Relaxed structures: Ca2Au3Sn2

One point defect at a time was put into Ca2Au3Sn2: Sn vacancy (13-fold site); Ca-on-Sn antisite (13-fold site). The perfect cell has 42 atoms. Its lattice was held, and the atoms relaxed.

A neutral Sn vacancy (13-fold site) in Ca2Au3Sn2 (C2/m), 42-atom cell, relaxed in r2SCAN:
41
Lattice="7.2037 -4.1591 0 0 -8.3181 0 0 2.7727 -16.0363" pbc="T T T"
Au 4.822 -8.332 -14.342
Au 2.382 -4.173 -14.342
Au 0 0.025 -14.333
Sn 2.434 -6.949 -14.039
Sn 4.77 -2.79 -14.039
Sn 0 -2.741 -14.049
Ca 0 -5.55 -12.553
Ca 4.805 -5.544 -12.242
Ca 2.399 -1.385 -12.242
Au 2.366 -6.907 -11.153
Au 0 -2.833 -11.161
Au 4.838 -2.748 -11.153
Sn 4.683 -8.251 -9.922
Sn 2.521 -4.092 -9.921
Sn 0 -0.13 -9.928
Au 0 -5.546 -9.695
Au 4.81 -5.542 -8.966
Au 2.394 -1.383 -8.966
Ca 2.132 -6.772 -7.923
Ca 0 -3.085 -7.929
Ca 5.072 -2.613 -7.923
Au 4.577 -8.184 -6.926
Au 2.624 -4.027 -6.923
Au 0 -0.263 -6.931
Sn 4.803 -5.542 -5.946
Sn 2.401 -1.384 -5.946
Au 2.56 -7.021 -4.85
Au 0 -2.599 -4.853
Au 4.643 -2.863 -4.85
Ca 4.924 -8.389 -3.756
Ca 2.28 -4.23 -3.755
Ca 0 0.141 -3.766
Sn 2.422 -6.942 -1.983
Sn 0 -2.751 -1.987
Sn 4.782 -2.783 -1.982
Au 0 -5.546 -1.767
Au 4.803 -5.544 -1.789
Au 2.401 -1.385 -1.789
Ca 4.799 -8.315 -0.001
Ca 2.404 -4.156 -0.001
Ca 0 -0.009 -0.049

A neutral Sn vacancy (13-fold site) in Ca2Au3Sn2 (C2/m), 42-atom cell, relaxed in PBEsol:
41
Lattice="7.163 -4.1355 0 -0.0001 -8.271 0 0 2.757 -15.7032" pbc="T T T"
Au 4.792 -8.286 -14.091
Au 2.37 -4.15 -14.091
Au 0 0.026 -14.078
Sn 2.421 -6.91 -13.778
Sn 4.741 -2.775 -13.778
Sn 0 -2.726 -13.812
Ca 0 -5.513 -12.335
Ca 4.778 -5.516 -11.998
Ca 2.384 -1.381 -11.999
Au 2.329 -6.857 -10.901
Au 0 -2.835 -10.911
Au 4.833 -2.721 -10.901
Sn 4.638 -8.194 -9.778
Sn 2.524 -4.058 -9.779
Sn -0.001 -0.158 -9.784
Au 7.162 -9.654 -9.518
Au 4.777 -5.511 -8.71
Au 2.386 -1.374 -8.711
Ca 2.058 -6.701 -7.728
Ca 0 -3.139 -7.743
Ca 5.103 -2.567 -7.728
Au 4.477 -8.095 -6.854
Au 7.162 -4.493 -6.862
Au 2.689 -3.958 -6.854
Sn 4.775 -5.512 -5.744
Sn 2.388 -1.374 -5.743
Au 2.571 -6.995 -4.719
Au 4.593 -2.858 -4.719
Au 0.001 -2.554 -4.727
Ca 4.933 -8.361 -3.675
Ca 2.231 -4.226 -3.675
Ca 0 0.186 -3.688
Sn 2.412 -6.904 -1.88
Sn 4.751 -2.768 -1.881
Sn 0 -2.73 -1.89
Au 4.776 -5.512 -1.755
Au 2.387 -1.377 -1.755
Au 0 -5.513 -1.666
Ca 0 -0.013 -0.057
Ca 4.769 -8.264 -0.001
Ca 2.394 -4.129 -0.001

A neutral Ca-on-Sn antisite (13-fold site) in Ca2Au3Sn2 (C2/m), 42-atom cell, relaxed in r2SCAN:
42
Lattice="7.2037 -4.1591 0 0 -8.3181 0 0 2.7727 -16.0363" pbc="T T T"
Ca 4.802 -5.545 -16.03
Ca 2.402 -1.385 -16.03
Au 4.813 -8.323 -14.339
Au 2.391 -4.164 -14.339
Au 0 0.013 -14.343
Sn 2.414 -6.937 -14.065
Sn 0 -2.755 -14.05
Sn 4.789 -2.778 -14.065
Ca 0 -5.549 -12.42
Ca 4.799 -5.542 -12.328
Ca 2.405 -1.383 -12.328
Au 2.408 -6.934 -11.185
Au 0 -2.762 -11.192
Au 4.796 -2.774 -11.185
Sn 4.786 -8.312 -9.938
Sn 2.418 -4.153 -9.938
Sn 0 -0.02 -9.941
Au 0 -5.543 -9.447
Au 4.808 -5.549 -9.207
Au 2.396 -1.39 -9.207
Ca 2.371 -6.915 -8.047
Ca 0 -2.815 -8.042
Ca 4.832 -2.756 -8.047
Au 4.828 -8.335 -6.698
Au 2.376 -4.176 -6.698
Au 0 0.029 -6.708
Sn 4.805 -5.545 -6.114
Sn 2.399 -1.386 -6.114
Ca 0 -5.549 -5.729
Au 2.436 -6.948 -4.941
Au 4.768 -2.789 -4.941
Au 0 -2.743 -4.936
Ca 4.742 -8.281 -3.631
Ca 2.462 -4.122 -3.631
Ca 0 -0.075 -3.636
Sn 2.381 -6.919 -1.993
Sn 0 -2.796 -1.984
Sn 4.822 -2.76 -1.993
Au 0 -5.546 -1.822
Au 4.803 -5.543 -1.747
Au 2.401 -1.384 -1.747
Ca 0 -8.316 -0.004

A neutral Ca-on-Sn antisite (13-fold site) in Ca2Au3Sn2 (C2/m), 42-atom cell, relaxed in PBEsol:
42
Lattice="7.163 -4.1355 0 -0.0001 -8.271 0 0 2.757 -15.7032" pbc="T T T"
Ca 4.778 -5.514 -15.699
Ca 2.385 -1.379 -15.699
Au 4.782 -8.274 -14.068
Au 2.381 -4.139 -14.068
Au 0 0.009 -14.068
Sn 2.397 -6.896 -13.808
Sn 4.766 -2.76 -13.808
Sn 0 -2.746 -13.792
Ca 0 -5.519 -12.147
Ca 4.774 -5.511 -12.099
Ca 2.389 -1.376 -12.099
Au 2.405 -6.899 -10.937
Au 4.758 -2.763 -10.937
Au 0 -2.74 -10.942
Sn 4.767 -8.269 -9.77
Sn 2.396 -4.134 -9.77
Sn 0 -0.011 -9.776
Au 0 -5.513 -9.17
Au 4.781 -5.516 -9.02
Au 2.382 -1.381 -9.02
Ca 2.371 -6.883 -7.877
Ca 0 -2.783 -7.871
Ca 4.792 -2.747 -7.877
Au 4.794 -8.284 -6.603
Au 2.369 -4.148 -6.603
Au 0 0.022 -6.611
Sn 4.778 -5.513 -5.946
Sn 2.385 -1.378 -5.946
Ca 0 -5.517 -5.624
Au 2.424 -6.911 -4.83
Au 4.739 -2.776 -4.83
Au 0 -2.724 -4.826
Ca 0 -0.063 -3.55
Ca 4.723 -8.239 -3.546
Ca 2.44 -4.104 -3.546
Sn 2.372 -6.882 -1.907
Sn 0 -2.774 -1.901
Sn 4.791 -2.746 -1.907
Au 0 -5.514 -1.76
Au 4.776 -5.511 -1.68
Au 2.387 -1.376 -1.68
Ca 0 -8.267 0.001
